Relaxed surfaces of Sc2AlRuFe2 (Cmcm)

Miller indices refer to the conventional cell with roughly a = 5.1 Å, b = 9.0 Å, c = 8.3 Å. A slab's termination, or an adsorbate's site, needn't be the most stable one. Unless it was free, the lattice is the bulk crystal's, which may come from another functional.

A (001) slab (8 Al, 16 Fe, 8 Ru and 16 Sc atoms), relaxed in r2SCAN:
48
Lattice="5.1913 0 0 0.2129 8.8653 0 0 0 31.2624" pbc="T T F"
Al 5.294 8.807 7.496
Sc 2.511 1.546 8.049
Sc 0.194 5.801 8.103
Fe 5.188 1.514 9.422
Fe 1.502 8.084 9.445
Ru 1.321 3.671 9.542
Fe 3.972 3.685 9.509
Fe 2.737 5.9 9.506
Ru 4.013 8.064 9.491
Sc 2.63 1.486 11.013
Sc 0.149 5.898 11.034
Al 5.385 8.86 11.511
Al 2.688 4.421 11.576
Sc 5.253 2.951 12.076
Sc 2.763 7.378 12.055
Ru 1.364 0.765 13.557
Fe 3.87 0.765 13.569
Fe 2.667 2.908 13.603
Fe 1.388 5.196 13.607
Ru 4.068 5.2 13.602
Fe 0.182 7.341 13.574
Sc 5.253 2.952 15.105
Sc 2.766 7.382 15.093
Al 5.19 0.003 15.611
Al 2.704 4.43 15.651
Sc 2.64 1.481 16.157
Sc 0.149 5.916 16.169
Fe 5.227 1.524 17.66
Ru 1.338 3.667 17.706
Fe 4.024 3.667 17.693
Fe 2.733 5.956 17.689
Fe 1.528 8.101 17.655
Ru 4.038 8.098 17.66
Sc 2.64 1.482 19.187
Sc 0.152 5.92 19.208
Al 0.014 0.012 19.686
Al 2.722 4.438 19.752
Sc 0.073 2.947 20.25
Sc 2.766 7.4 20.228
Ru 1.381 0.762 21.72
Fe 3.922 0.748 21.753
Fe 2.706 2.918 21.841
Fe 1.413 5.215 21.818
Ru 4.093 5.234 21.772
Fe 0.178 7.398 21.756
Sc 0.191 2.886 23.214
Sc 2.72 7.498 23.159
Al 2.813 4.491 23.766

A (001) slab (4 Al, 8 Fe, 4 Ru and 8 Sc atoms, net moment 1 μB), relaxed in r2SCAN with the first 10 atoms held:
24
Lattice="5.0837 0 0 2.5419 4.5264 0 0 0 30.7329" pbc="T T F"
Sc 2.542 1.5 12.07
Ru 5.084 1.573 13.586
Fe 3.854 3.76 13.586
Fe 6.313 3.76 13.586
Sc 2.542 1.5 15.102
Al 0 0 15.631
Sc 5.084 3.026 16.161
Fe 1.313 0.767 17.676
Fe 3.771 0.767 17.676
Ru 2.542 2.954 17.676
Al 2.542 4.46 7.537
Sc 5.084 2.947 8.017
Fe 1.3 0.759 9.489
Fe 3.783 0.759 9.489
Ru 2.542 2.948 9.52
Sc 5.084 3.029 11.021
Al 2.542 4.52 11.546
Sc 5.084 3.018 19.201
Al 5.084 0.019 19.716
Sc 2.542 1.504 20.239
Ru 5.084 1.582 21.755
Fe 3.82 3.791 21.796
Fe 6.347 3.791 21.796
Sc 2.542 1.554 23.143

A (110) slab (6 Al, 12 Fe, 6 Ru and 12 Sc atoms), relaxed in r2SCAN:
36
Lattice="5.1913 0 0 0 8.1812 0 0 0 26.8051" pbc="T T F"
Sc 2.822 4.54 7.529
Sc 2.822 7.732 7.529
Fe 0.128 6.136 7.565
Fe 1.456 2.045 8.291
Ru 3.903 2.045 8.43
Al 0.192 0.005 8.96
Al 0.192 4.086 8.96
Ru 1.612 6.136 9.643
Fe 4.097 6.136 9.686
Sc 2.844 0.533 10.462
Fe 0.227 2.045 10.514
Sc 2.844 3.557 10.462
Fe 2.875 6.136 11.843
Sc 0.277 4.627 11.919
Sc 0.277 7.644 11.919
Ru 1.551 2.045 12.667
Fe 4.242 2.045 12.673
Al 2.915 0 13.402
Al 2.915 4.091 13.402
Fe 1.588 6.136 14.132
Ru 4.279 6.136 14.138
Sc 0.361 0.537 14.885
Sc 0.361 3.554 14.885
Fe 2.954 2.045 14.962
Sc 2.986 4.624 16.343
Fe 0.411 6.136 16.291
Sc 2.986 7.648 16.343
Fe 1.733 2.045 17.118
Ru 4.217 2.045 17.161
Al 0.446 4.095 17.844
Al 0.446 8.177 17.844
Ru 1.926 6.136 18.374
Fe 4.373 6.136 18.514
Fe 0.512 2.045 19.24
Sc 3.008 0.449 19.276
Sc 3.008 3.642 19.276

A (010) slab (6 Al, 12 Fe, 6 Ru and 12 Sc atoms), relaxed in r2SCAN:
36
Lattice="5.0837 0 0 0 8.1812 0 0 0 27.0986" pbc="T T F"
Sc 2.542 4.605 7.545
Sc 2.542 7.667 7.545
Ru 0 6.136 7.569
Fe 1.35 2.045 8.369
Fe 3.734 2.045 8.369
Al 0 0.004 8.997
Al 0 4.086 8.997
Fe 1.311 6.136 9.768
Fe 3.772 6.136 9.768
Sc 2.542 0.521 10.534
Sc 2.542 3.57 10.534
Ru 0 2.045 10.598
Sc 0 4.622 12.05
Ru 2.542 6.136 11.969
Sc 0 7.65 12.05
Fe 1.228 2.045 12.79
Fe 3.856 2.045 12.79
Al 2.542 0 13.549
Al 2.542 4.091 13.549
Fe 1.228 6.136 14.308
Fe 3.856 6.136 14.308
Sc 0 0.531 15.048
Sc 0 3.559 15.048
Ru 2.542 2.045 15.129
Ru 0 6.136 16.501
Sc 2.542 4.611 16.564
Sc 2.542 7.66 16.564
Fe 1.311 2.045 17.33
Fe 3.772 2.045 17.33
Al 0 4.095 18.101
Al 0 8.177 18.101
Fe 1.35 6.136 18.729
Fe 3.734 6.136 18.729
Ru 0 2.045 19.529
Sc 2.542 0.515 19.553
Sc 2.542 3.576 19.553

A (011) slab (8 Al, 16 Fe, 8 Ru and 16 Sc atoms), relaxed in r2SCAN:
48
Lattice="5.0837 0 0 0 12.2019 0 0 0 26.8021" pbc="T T F"
Sc 0 12.002 7.661
Fe 1.26 2.489 7.956
Fe 3.824 2.489 7.956
Sc 2.542 5.169 8.264
Ru 0 9.267 8.63
Al 0 6.727 8.756
Al 2.542 0.588 8.92
Ru 0 4.176 9.28
Sc 2.542 8.327 9.349
Fe 1.227 10.909 9.913
Fe 3.857 10.909 9.913
Sc 0 1.358 10.313
Sc 2.542 3.214 10.509
Fe 1.319 5.915 10.799
Fe 3.765 5.915 10.799
Sc 0 8.558 11.207
Ru 2.542 0.418 11.487
Al 0 4.005 11.872
Al 2.542 10.05 11.896
Ru 2.542 7.511 12.321
Sc 0 11.512 12.525
Fe 1.31 2.07 12.903
Fe 3.773 2.07 12.903
Sc 2.542 4.744 13.301
Sc 0 6.562 13.501
Fe 1.232 9.236 13.9
Fe 3.852 9.236 13.9
Sc 2.542 11.996 14.277
Ru 0 3.795 14.481
Al 0 1.255 14.906
Al 2.542 7.301 14.93
Ru 0 10.888 15.316
Sc 2.542 2.748 15.595
Fe 1.223 5.391 16.003
Fe 3.861 5.391 16.003
Sc 0 8.092 16.293
Sc 2.542 9.948 16.489
Fe 1.315 0.397 16.89
Fe 3.769 0.397 16.89
Sc 0 2.979 17.453
Ru 2.542 7.13 17.523
Al 0 10.718 17.882
Al 2.542 4.579 18.046
Ru 2.542 2.039 18.172
Sc 0 6.137 18.538
Fe 1.282 8.816 18.846
Fe 3.801 8.816 18.846
Sc 2.542 11.507 19.142

A (112) slab (8 Al, 16 Fe, 8 Ru and 16 Sc atoms), relaxed in r2SCAN:
48
Lattice="5.1913 0 0 -0.2129 12.0634 0 0 0 26.7065" pbc="T T F"
Sc 0.046 2.986 7.665
Fe 1.389 0.316 7.944
Ru 4.003 0.372 8.135
Sc 2.628 9.882 8.248
Fe 0.032 5.791 8.505
Al 0.029 8.288 8.77
Al 2.66 2.319 8.882
Fe -0.008 10.793 9.327
Sc 2.643 6.78 9.405
Ru 1.287 4.206 9.843
Fe 3.991 4.202 9.87
Sc 0.099 1.529 10.288
Sc 2.556 11.838 10.496
Ru 1.406 9.142 10.783
Fe 3.898 9.131 10.797
Sc 0.056 6.53 11.209
Fe 2.716 2.556 11.43
Al 2.693 5.074 11.84
Al 0.012 11.053 11.873
Fe 2.671 7.58 12.283
Sc 0.143 3.617 12.474
Ru 4.038 0.964 12.848
Fe 1.522 0.96 12.859
Sc 2.639 10.363 13.256
Sc 0.063 8.573 13.45
Fe 1.393 5.912 13.847
Ru 4.068 5.908 13.858
Sc 2.772 3.255 14.231
Fe 0.031 11.356 14.423
Al 2.69 7.883 14.833
Al 0.222 1.798 14.866
Fe 0.199 4.317 15.276
Sc 2.859 0.343 15.497
Ru 1.296 9.794 15.923
Fe 3.995 9.805 15.909
Sc 0.146 7.098 16.21
Sc 2.816 5.343 16.417
Fe 4.116 2.671 16.836
Ru 1.627 2.667 16.863
Sc 0.272 0.092 17.301
Fe 2.71 8.143 17.378
Al 0.255 4.554 17.824
Al 2.673 10.648 17.936
Fe 2.883 1.081 18.201
Sc 0.075 9.054 18.459
Ru 4.104 6.501 18.571
Fe 1.526 6.556 18.762
Sc 2.869 3.887 19.041

A (101) slab (10 Al, 20 Fe, 10 Ru and 20 Sc atoms), relaxed in r2SCAN:
60
Lattice="9.0529 0 0 0 9.632 0 0 0 25.695" pbc="T T F"
Ru 7.466 4.59 7.786
Sc 2.982 3.194 8.299
Sc 1.581 7.961 8.3
Al 0.005 2.73 8.48
Al 4.49 7.533 8.522
Fe 8.315 0.328 8.635
Fe 5.294 5.14 8.621
Fe 3.804 0.307 8.681
Fe 0.68 5.168 8.656
Sc 6.102 2.322 8.817
Sc 7.515 7.031 8.802
Ru 1.575 0.979 9.545
Ru 2.937 5.779 9.579
Sc 7.549 4.487 10.44
Sc 6.028 9.322 10.454
Fe 3.773 1.646 10.622
Fe 8.286 1.655 10.681
Al 4.503 4.05 10.703
Fe 0.786 6.454 10.658
Fe 5.29 6.487 10.705
Al 0.016 8.845 10.684
Sc 1.497 3.593 10.966
Sc 3.036 8.416 10.967
Ru 6.089 2.288 11.75
Ru 7.49 7.115 11.755
Sc 1.494 1.013 12.548
Sc 3.023 5.829 12.565
Al 4.526 0.55 12.848
Fe 8.278 2.918 12.814
Al 0 5.366 12.847
Fe 5.308 7.753 12.819
Fe 3.745 2.98 12.876
Fe 0.774 7.815 12.881
Sc 7.559 0.088 13.147
Sc 6.03 4.904 13.13
Ru 1.563 3.618 13.94
Ru 2.963 8.445 13.945
Sc 6.016 2.317 14.728
Sc 7.556 7.14 14.729
Al 9.036 1.888 15.011
Fe 3.762 4.246 14.99
Fe 8.267 4.279 15.036
Al 4.55 6.683 14.992
Fe 0.767 9.078 15.014
Fe 5.28 9.087 15.073
Sc 3.025 1.411 15.241
Sc 1.504 6.246 15.255
Ru 7.477 0.122 16.15
Ru 6.116 4.953 16.116
Sc 1.538 3.702 16.893
Sc 2.95 8.41 16.878
Fe 5.248 0.794 17.015
Fe 8.373 5.564 17.039
Fe 0.737 0.772 17.06
Fe 3.759 5.593 17.074
Al 4.563 3.199 17.173
Al 9.047 8.002 17.215
Sc 7.471 2.771 17.395
Sc 6.071 7.539 17.397
Ru 1.587 6.143 17.909

A (111) slab (12 Al, 24 Fe, 12 Ru and 24 Sc atoms), relaxed in r2SCAN:
72
Lattice="9.632 0 0 -2.6832 10.0299 0 0 0 26.592" pbc="T T F"
Al 3.556 0.848 7.6
Fe 1.15 0.28 7.967
Sc 6.46 4.436 8.01
Fe -0.341 5.256 7.958
Sc 5.165 9.478 7.989
Sc 1.725 3.09 8.482
Sc 0.265 8.101 8.5
Fe 3.15 7.518 9.117
Ru 2.606 9.985 9.126
Fe 4.513 2.549 9.166
Ru 3.888 4.986 9.232
Al 6.934 1.855 9.377
Al 5.591 6.877 9.376
Fe -0.278 1.169 9.702
Ru -0.977 3.723 9.669
Fe -1.643 6.175 9.711
Ru -2.323 8.761 9.674
Sc 2.573 0.628 10.327
Sc 1.218 5.631 10.269
Fe 1.868 8.469 10.943
Fe 3.192 3.473 10.995
Sc 6.038 4.281 10.972
Sc 4.711 9.278 10.956
Al 0.78 2.798 11.327
Al -0.564 7.809 11.33
Fe 7.985 2.118 11.709
Sc 3.802 6.32 11.746
Fe 6.639 7.127 11.715
Sc 5.164 1.32 11.758
Sc -1.009 4.955 12.397
Sc -2.351 9.966 12.4
Ru 2.518 1.834 13
Fe 1.83 4.418 12.993
Ru 1.185 6.847 12.979
Fe 0.495 9.436 12.985
Al 4.262 3.717 13.313
Al 2.927 8.733 13.277
Ru 7.354 0.587 13.59
Fe 6.694 3.015 13.606
Ru 6.004 5.604 13.611
Fe 5.36 8.033 13.598
Sc -0.091 2.485 14.19
Sc -1.434 7.496 14.194
Sc 4.708 1.101 14.832
Sc 3.387 6.131 14.844
Fe 1.888 0.303 14.882
Fe 0.55 5.323 14.876
Al 7.753 4.642 15.261
Al 6.409 9.653 15.264
Sc 2.478 3.173 15.635
Fe 5.321 3.981 15.647
Sc 1.152 8.17 15.618
Fe 3.997 8.978 15.595
Sc 7.3 1.793 16.264
Sc 5.971 6.82 16.322
Fe 0.518 1.252 16.888
Ru -0.12 3.69 16.917
Fe -0.8 6.276 16.879
Ru -1.466 8.728 16.922
Al 2.939 0.566 17.213
Al 1.599 5.574 17.214
Ru 3.301 7.465 17.358
Fe 2.677 9.902 17.424
Ru 4.583 2.466 17.465
Fe 4.039 4.933 17.473
Sc 6.924 4.35 18.09
Sc 5.465 9.361 18.109
Fe 8.722 2.141 18.623
Sc 2.024 2.973 18.602
Fe 7.531 7.194 18.633
Sc 0.729 8.015 18.58
Al 6.317 1.572 18.991

A (100) slab (10 Al, 20 Fe, 10 Ru and 20 Sc atoms), relaxed in r2SCAN:
60
Lattice="8.1812 0 0 0 9.0529 0 0 0 27.5262" pbc="T T F"
Fe 6.136 0.712 7.612
Fe 2.045 8.34 7.612
Sc 0.5 1.517 8.732
Sc 3.59 1.517 8.732
Al 0 4.527 8.679
Al 4.091 4.527 8.679
Sc 4.591 7.536 8.732
Sc 7.681 7.536 8.732
Ru 6.136 2.972 8.852
Ru 2.045 6.081 8.852
Fe 6.136 0.782 9.931
Fe 2.045 8.271 9.931
Fe 2.045 3.759 9.989
Fe 6.136 5.294 9.99
Al 0 0 11.23
Al 4.091 0 11.23
Ru 2.045 1.573 11.195
Sc 4.626 3.018 11.237
Sc 7.646 3.018 11.237
Sc 0.535 6.035 11.237
Sc 3.555 6.035 11.237
Ru 6.136 7.48 11.196
Fe 2.045 3.757 12.452
Fe 6.136 5.296 12.452
Fe 6.136 0.736 12.55
Fe 2.045 8.317 12.55
Sc 0.53 1.499 13.763
Sc 3.56 1.499 13.763
Ru 6.136 2.947 13.763
Al 0 4.526 13.763
Al 4.091 4.526 13.763
Ru 2.045 6.106 13.763
Sc 4.621 7.554 13.763
Sc 7.651 7.554 13.763
Fe 6.136 0.736 14.976
Fe 2.045 8.317 14.976
Fe 2.045 3.757 15.074
Fe 6.136 5.296 15.074
Al 0 0 16.296
Al 4.091 0 16.296
Ru 2.045 1.573 16.331
Sc 4.626 3.018 16.289
Sc 7.646 3.018 16.289
Sc 0.535 6.035 16.289
Sc 3.555 6.035 16.289
Ru 6.136 7.48 16.33
Fe 2.045 3.759 17.537
Fe 6.136 5.294 17.537
Fe 6.136 0.782 17.596
Fe 2.045 8.271 17.596
Ru 6.136 2.972 18.674
Ru 2.045 6.081 18.674
Sc 0.5 1.517 18.794
Sc 3.59 1.517 18.794
Al 0 4.527 18.847
Al 4.091 4.527 18.847
Sc 4.591 7.536 18.794
Sc 7.681 7.536 18.794
Fe 6.136 0.712 19.914
Fe 2.045 8.34 19.914

A (023) slab (10 Al, 20 Fe, 10 Ru and 20 Sc atoms, net moment 0.9 μB), relaxed in r2SCAN with the first 20 atoms held:
60
Lattice="5.0837 0 0 2.5419 15.8534 0 0 0 26.3517" pbc="T T F"
Sc 5.084 2.778 11.014
Fe 1.229 0.054 11.142
Fe 3.854 0.054 11.142
Sc 5.084 13.19 11.274
Ru 2.542 9.229 11.894
Al 5.084 5.643 12.122
Ru 2.542 2.058 12.349
Sc 2.542 13.95 12.969
Fe 3.854 11.233 13.101
Fe 6.313 11.233 13.101
Sc 5.084 8.509 13.23
Sc 2.542 6.655 13.349
Al 5.084 15.509 13.29
Fe 1.313 3.931 13.478
Fe 3.771 3.931 13.478
Sc 5.084 1.213 13.61
Ru 5.084 13.106 14.23
Al 2.542 9.52 14.458
Ru 5.084 5.935 14.685
Sc 2.542 1.974 15.305
Al 2.542 13.781 7.518
Ru 5.084 10.179 7.935
Sc 2.542 6.139 8.341
Fe 1.302 3.556 8.525
Fe 3.782 3.556 8.525
Al 5.084 7.786 8.584
Sc 5.084 0.781 8.653
Sc 5.084 14.663 8.718
Fe 3.831 12.077 8.849
Fe 6.337 12.077 8.849
Sc 2.542 9.43 8.864
Ru 5.084 5.373 9.547
Al 2.542 1.741 9.78
Ru 2.542 14.035 10.037
Sc 5.084 10.032 10.582
Fe 1.325 7.346 10.728
Fe 3.759 7.346 10.728
Sc 2.542 4.631 10.936
Al 2.542 11.627 10.978
Sc 2.542 12.375 15.524
Fe 3.772 15.114 15.493
Fe 6.396 15.114 15.493
Al 5.084 3.511 15.598
Sc 5.084 10.526 15.653
Fe 3.863 7.809 15.855
Fe 6.305 7.809 15.855
Sc 2.542 5.111 15.971
Ru 5.084 1.11 16.683
Al 5.084 13.411 16.795
Ru 2.542 9.78 17.035
Fe 1.324 3.083 17.682
Fe 3.759 3.083 17.682
Sc 5.084 5.714 17.695
Sc 2.542 0.523 17.847
Sc 2.542 14.296 17.894
Al 2.542 7.351 17.99
Fe 3.803 11.64 18.051
Fe 6.365 11.64 18.051
Sc 5.084 9 18.227
Ru 2.542 4.957 18.656

A (130) slab (8 Al, 16 Fe, 8 Ru and 16 Sc atoms), relaxed in r2SCAN:
48
Lattice="8.1812 0 0 0 8.8678 0 0 0 25.3435" pbc="T T F"
Fe 6.136 7.944 7.648
Ru 6.136 3.617 7.822
Fe 6.136 1.287 8.849
Sc 4.608 5.661 8.792
Sc 7.664 5.661 8.792
Al 0.037 8.634 8.794
Al 4.053 8.634 8.794
Sc 0.45 2.717 8.875
Sc 3.641 2.717 8.875
Fe 2.045 7.122 8.947
Fe 2.045 0.51 10.049
Ru 2.045 4.897 9.983
Fe 6.136 3.42 10.126
Ru 6.136 7.8 10.118
Fe 2.045 2.584 11.32
Sc 4.63 1.168 11.377
Sc 7.642 1.168 11.377
Al 0.009 4.129 11.402
Al 4.081 4.129 11.402
Fe 6.136 5.639 11.422
Sc 0.522 7.068 11.379
Sc 3.569 7.068 11.379
Ru 2.045 0.417 12.573
Fe 6.136 7.76 12.643
Fe 2.045 4.856 12.7
Ru 6.136 3.332 12.771
Fe 2.045 6.978 13.921
Al 4.1 8.488 13.941
Al 8.172 8.488 13.941
Fe 6.136 1.165 14.023
Sc 0.54 2.58 13.967
Sc 3.551 2.58 13.967
Sc 4.612 5.548 13.965
Sc 7.659 5.548 13.965
Fe 2.045 0.328 15.217
Ru 2.045 4.816 15.225
Fe 6.136 3.239 15.293
Ru 6.136 7.719 15.36
Fe 6.136 5.495 16.396
Sc 4.541 1.031 16.469
Sc 7.731 1.031 16.469
Fe 2.045 2.462 16.493
Al 4.128 3.982 16.549
Al 8.144 3.982 16.549
Sc 0.517 6.955 16.552
Sc 3.573 6.955 16.552
Ru 2.045 0.131 17.521
Fe 2.045 4.672 17.695
